Relaxed structures: BeCd4Te5

In BeCd4Te5, one Te atom in 20 (next to 4 Cd) was replaced by As or Se. All runs used one cell of 40 atoms, in which the atoms and the lattice relaxed.

BeCd4Te5 (I-4), relaxed in r2SCAN (our DFT code):
{"group": "I-4", "cell": {"a": 10.044, "c": 6.389}, "sites": [["Be", "2a", 0, 0, 0], ["Cd", "8g", 0.1026, 0.2917, 0.5004], ["Te", "2d", 0, 0.5, 0.75], ["Te", "8g", 0.0875, 0.8172, 0.2202]]}

BeCd4Te5 (I-4), relaxed in HSE06 (VASP):
{"group": "I-4", "cell": {"a": 10.036, "c": 6.382}, "sites": [["Be", "2a", 0, 0, 0], ["Cd", "8g", 0.1027, 0.2917, 0.5003], ["Te", "2d", 0, 0.5, 0.75], ["Te", "8g", 0.0871, 0.8179, 0.2195]]}

As substituting for Te (next to 4 Cd) in BeCd4Te5 (I-4), 1 in 20, relaxed in r2SCAN (our DFT code):
{"group": "I-4", "cell": {"a": 14.156, "c": 12.718}, "sites": [["As", "2b", 0, 0, 0.5], ["Be", "8g", 0.2496, 0.2498, 0.6259], ["Cd", "8g", 0.0503, 0.8578, 0.6148], ["Cd", "8g", 0.0516, 0.3435, 0.3751], ["Cd", "8g", 0.0524, 0.8441, 0.126], ["Cd", "8g", 0.0537, 0.3436, 0.874], ["Te", "2a", 0, 0, 0], ["Te", "2c", 0, 0.5, 0.25], ["Te", "2d", 0, 0.5, 0.75], ["Te", "8g", 0.1133, 0.2012, 0.7332], ["Te", "8g", 0.1144, 0.702, 0.9851], ["Te", "8g", 0.1154, 0.7042, 0.4865], ["Te", "8g", 0.1155, 0.2006, 0.2371]]}

As substituting for Te (next to 4 Cd) in BeCd4Te5 (I-4), 1 in 20, relaxed in PBEsol (our DFT code):
{"group": "I-4", "cell": {"a": 14.01, "c": 12.581}, "sites": [["As", "2b", 0, 0, 0.5], ["Be", "8g", 0.2498, 0.2498, 0.6259], ["Cd", "8g", 0.0504, 0.8573, 0.6152], ["Cd", "8g", 0.0516, 0.3435, 0.375], ["Cd", "8g", 0.0526, 0.8441, 0.126], ["Cd", "8g", 0.0538, 0.3436, 0.8742], ["Te", "2a", 0, 0, 0], ["Te", "2c", 0, 0.5, 0.25], ["Te", "2d", 0, 0.5, 0.75], ["Te", "8g", 0.1132, 0.2012, 0.733], ["Te", "8g", 0.1146, 0.702, 0.985], ["Te", "8g", 0.1154, 0.7042, 0.4865], ["Te", "8g", 0.1156, 0.2005, 0.2369]]}

Se substituting for Te (next to 4 Cd) in BeCd4Te5 (I-4), 1 in 20, relaxed in r2SCAN (our DFT code):
{"group": "I-4", "cell": {"a": 14.156, "c": 12.745}, "sites": [["Be", "8g", 0.2491, 0.7499, 0.8738], ["Cd", "8g", 0.0508, 0.852, 0.6184], ["Cd", "8g", 0.0522, 0.3446, 0.3755], ["Cd", "8g", 0.0524, 0.8441, 0.1249], ["Cd", "8g", 0.0544, 0.344, 0.8736], ["Se", "2b", 0, 0, 0.5], ["Te", "2a", 0, 0, 0], ["Te", "2c", 0, 0.5, 0.25], ["Te", "2d", 0, 0.5, 0.75], ["Te", "8g", 0.1138, 0.2006, 0.7332], ["Te", "8g", 0.1139, 0.702, 0.9845], ["Te", "8g", 0.1147, 0.2009, 0.2375], ["Te", "8g", 0.1156, 0.7044, 0.4854]]}

Se substituting for Te (next to 4 Cd) in BeCd4Te5 (I-4), 1 in 20, relaxed in PBEsol (our DFT code):
{"group": "I-4", "cell": {"a": 14.01, "c": 12.609}, "sites": [["Be", "8g", 0.249, 0.75, 0.8737], ["Cd", "8g", 0.0508, 0.8518, 0.6183], ["Cd", "8g", 0.0522, 0.3445, 0.3754], ["Cd", "8g", 0.0526, 0.844, 0.1248], ["Cd", "8g", 0.0545, 0.3439, 0.8737], ["Se", "2b", 0, 0, 0.5], ["Te", "2a", 0, 0, 0], ["Te", "2c", 0, 0.5, 0.25], ["Te", "2d", 0, 0.5, 0.75], ["Te", "8g", 0.1139, 0.7019, 0.9843], ["Te", "8g", 0.1139, 0.2007, 0.733], ["Te", "8g", 0.1146, 0.2008, 0.2373], ["Te", "8g", 0.1157, 0.7043, 0.4852]]}

Se substituting for Te (next to 4 Cd) in BeCd4Te5 (I-4), 1 in 20, relaxed in HSE06 (VASP):
{"group": "I-4", "cell": {"a": 14.145, "c": 12.729}, "sites": [["Be", "8g", 0.2491, 0.7499, 0.8738], ["Cd", "8g", 0.0507, 0.8517, 0.6186], ["Cd", "8g", 0.0522, 0.3445, 0.3755], ["Cd", "8g", 0.0524, 0.844, 0.1249], ["Cd", "8g", 0.0543, 0.344, 0.8738], ["Se", "2b", 0, 0, 0.5], ["Te", "2a", 0, 0, 0], ["Te", "2c", 0, 0.5, 0.25], ["Te", "2d", 0, 0.5, 0.75], ["Te", "8g", 0.1144, 0.2009, 0.7329], ["Te", "8g", 0.1144, 0.7022, 0.9841], ["Te", "8g", 0.1152, 0.2011, 0.237], ["Te", "8g", 0.1161, 0.7045, 0.485]]}
